Relaxed structures: Fm-3m InTe(100) on Fm-3m LaSe(100)

1 cell of InTe(100) on 1 of LaSe(100), with [01-1] along [011]; the film is strained by −1.8% and −1.8% in the plane and +1.3% along its normal. The learned potential PET-MAD placed the film on the substrate, for up to three pairs of terminations. DFT then relaxed up to 6 Å on each side of the interface, with the rest of the substrate held and the rest of the film rigid, and the same atoms of each slab alone.

The interface (4 In, 4 La, 4 Se and 4 Te atoms), relaxed in r2SCAN+rVV10:
16
Lattice="4.3016 0 0 0 4.3016 0 0 0 35.84" pbc="T T F"
Se 4.301 0.008 6.97
La 2.149 2.159 7.263
La 4.301 0.003 10.12
Se 2.15 2.154 10.164
La 2.151 2.155 13.114
Se 0 0.004 13.33
Se 2.152 2.155 16.071
La 0.002 0.004 16.698
In 2.152 0.003 19.274
Te 0.001 2.155 19.276
Te 2.153 0.003 22.304
In 0.003 2.154 22.364
Te 0.004 2.154 25.584
In 2.155 0.003 25.794
In 4.299 2.151 28.596
Te 2.148 0.002 28.933

The strained slab of Fm-3m InTe(100) alone (4 In and 4 Te atoms), relaxed in r2SCAN+rVV10:
8
Lattice="4.3016 0 0 0 4.3016 0 0 0 23.04" pbc="T T F"
Te 0.003 2.15 6.496
In 2.154 4.3 6.861
In 0.006 2.147 9.609
Te 2.157 4.297 9.9
Te 0.003 2.153 13.065
In 2.155 0.002 13.275
In 4.299 2.15 16.078
Te 2.148 0.001 16.415
